Relaxed surfaces of Mg3InN (Pm-3m)

Miller indices refer to the conventional cell with roughly a = 4.4 Å. A slab's termination, or an adsorbate's site, needn't be the most stable one. Unless it was free, the lattice is the bulk crystal's, which may come from another functional.

A (100) slab (4 In, 12 Mg and 4 N atoms), relaxed in r2SCAN with the first 10 atoms held:
20
Lattice="4.3598 0 0 0 4.3598 0 0 0 29.5991" pbc="T T F"
Mg 2.18 0 11.53
Mg 0 2.18 11.53
N 2.18 2.18 11.53
In 0 0 13.71
Mg 2.18 2.18 13.71
Mg 2.18 0 15.89
Mg 0 2.18 15.89
N 2.18 2.18 15.89
In 0 0 18.069
Mg 2.18 2.18 18.069
Mg 2.18 0 7.194
Mg 0 2.18 7.194
N 2.18 2.18 7.179
In 0 0 9.297
Mg 2.18 2.18 9.371
Mg 2.18 0 20.234
Mg 0 2.18 20.234
N 2.18 2.18 20.265
Mg 2.18 2.18 22.384
In 0 0 22.582

A (111) slab (12 In, 36 Mg and 12 N atoms), relaxed in r2SCAN:
60
Lattice="6.1656 0 0 0 10.6792 0 0 0 29.4426" pbc="T T F"
In 3.083 8.696 7.915
In 0 3.628 8.077
Mg 0 8.748 8.35
Mg 1.615 0.904 8.421
Mg 4.551 0.904 8.421
Mg 1.478 6.245 8.428
Mg 4.688 6.245 8.428
Mg 3.083 3.491 8.465
N 0 10.611 8.984
N 3.083 1.739 9.727
N 0 7.134 9.743
Mg 0 5.326 10.947
In 3.083 5.345 10.857
Mg 3.083 0.028 11.028
Mg 1.56 2.714 10.97
Mg 4.605 2.714 10.97
Mg 1.562 7.954 10.965
Mg 4.604 7.954 10.965
In 0 10.674 11.091
N 0 3.553 12.206
N 3.083 8.906 12.178
Mg 0 1.791 13.484
In 3.083 1.783 13.478
Mg 1.542 4.454 13.462
Mg 4.624 4.454 13.462
In 0 7.125 13.468
Mg 3.083 7.107 13.456
Mg 1.545 9.78 13.483
Mg 4.62 9.78 13.483
N 0 0.004 14.74
N 3.083 5.336 14.702
Mg 1.541 0.885 15.98
Mg 4.625 0.885 15.98
Mg 3.083 3.548 15.959
In 0 3.557 15.964
Mg 1.537 6.239 15.96
Mg 4.628 6.239 15.96
Mg 0 8.912 15.987
In 3.083 8.894 15.975
N 3.083 1.786 17.237
N 0 7.113 17.265
Mg 0 5.312 18.415
In 3.083 5.345 18.351
Mg 3.083 0.014 18.495
Mg 1.523 2.625 18.473
Mg 4.643 2.625 18.473
Mg 1.521 8.065 18.477
Mg 4.645 8.065 18.477
In 0 10.673 18.585
N 0 3.601 19.716
N 3.083 8.885 19.699
N 3.083 5.408 20.459
Mg 0 1.849 20.978
Mg 1.468 4.436 21.022
Mg 4.698 4.436 21.022
Mg 1.605 9.774 21.015
Mg 4.561 9.774 21.015
Mg 3.083 7.27 21.093
In 3.083 1.711 21.366
In 0 7.322 21.527

A (310) slab (16 In, 48 Mg and 16 N atoms), relaxed in r2SCAN:
80
Lattice="8.7195 0 0 0 13.7867 0 0 0 25.3694" pbc="T T F"
Mg 2.18 11.18 7.222
Mg 2.18 4.488 7.262
In 4.51 9.495 7.628
In 8.569 9.495 7.628
N 2.18 2.558 7.915
Mg 4.472 2.65 7.877
Mg 8.607 2.65 7.877
N 6.54 2.413 8.055
Mg 2.18 0.59 8.591
Mg 6.54 7.618 8.62
Mg 2.18 7.671 8.6
Mg 6.54 0.515 8.692
In 4.388 5.614 8.774
In 8.691 5.614 8.774
N 2.18 12.279 8.973
Mg 4.387 12.307 9.237
Mg 8.692 12.307 9.237
N 6.54 12.367 9.383
Mg 6.54 3.475 9.815
Mg 2.18 3.313 9.937
Mg 6.54 10.341 9.895
Mg 2.18 10.342 10.019
In 0.039 1.258 10.618
In 4.321 1.258 10.618
N 2.18 8.281 10.644
Mg 4.361 8.273 10.621
N 6.54 8.291 10.65
Mg 8.718 8.273 10.621
Mg 2.18 6.191 11.209
Mg 6.54 6.202 11.195
Mg 2.18 13.096 11.448
Mg 6.54 13.055 11.428
N 6.54 4.154 11.839
Mg 0.001 4.131 11.856
Mg 4.359 4.131 11.856
N 2.18 4.158 11.887
In 0.024 11.04 12.009
In 4.336 11.04 12.009
Mg 6.54 2.053 12.613
Mg 2.18 8.917 12.705
Mg 6.54 9.006 12.665
Mg 2.18 2.083 12.756
In 4.384 6.882 13.36
In 8.696 6.882 13.36
Mg -0.001 0.005 13.513
Mg 4.36 0.005 13.513
N 2.18 13.768 13.531
N 6.54 13.764 13.483
Mg 6.54 4.827 13.921
Mg 2.18 4.867 13.942
Mg 2.18 11.721 14.174
Mg 6.54 11.732 14.161
Mg 0.001 9.65 14.749
N 2.18 9.632 14.72
Mg 4.359 9.65 14.749
N 6.54 9.642 14.726
In 4.398 2.878 14.751
In 8.681 2.878 14.751
Mg 6.54 0.823 15.432
Mg 6.54 7.581 15.35
Mg 2.18 7.582 15.475
Mg 2.18 0.661 15.555
N 2.18 5.556 15.986
Mg 0.027 5.616 16.132
Mg 4.333 5.616 16.132
N 6.54 5.644 16.396
In 0.028 12.309 16.596
In 4.332 12.309 16.596
Mg 2.18 3.621 16.677
Mg 2.18 10.305 16.749
Mg 6.54 3.546 16.778
Mg 6.54 10.252 16.77
N 2.18 1.723 17.314
Mg 0.113 1.486 17.492
Mg 4.247 1.486 17.492
N 6.54 1.578 17.454
In 0.15 8.428 17.741
In 4.209 8.428 17.741
Mg 6.54 6.742 18.147
Mg 6.54 13.435 18.107

A (211) slab (6 In, 18 Mg and 6 N atoms), relaxed in r2SCAN with the first 10 atoms held:
30
Lattice="6.1656 0 0 0 7.5513 0 0 0 24.1292" pbc="T T F"
Mg 1.541 2.517 10.73
Mg 4.624 2.517 10.73
N 0 1.259 11.62
In 0 5.034 11.62
Mg 3.083 5.034 11.62
Mg 1.541 0 12.51
Mg 4.624 0 12.51
Mg 0 2.517 13.4
In 3.083 2.517 13.4
N 3.083 6.293 13.4
Mg 1.438 7.411 7.31
Mg 4.728 7.411 7.31
In 0 2.449 7.643
Mg 3.083 2.462 8.136
N 0 6.259 8.229
Mg 1.463 4.923 8.957
Mg 4.703 4.923 8.957
N 3.083 3.755 9.825
In 3.083 7.498 9.777
Mg 0 7.524 9.934
Mg 1.495 5.075 14.252
Mg 4.671 5.075 14.252
N 0 3.79 15.161
Mg 3.083 7.355 15.252
N 3.083 1.778 15.451
In 0 0.016 15.579
Mg 1.416 2.549 16.151
Mg 4.75 2.549 16.151
Mg 0 5.059 16.893
In 3.083 4.971 17.143
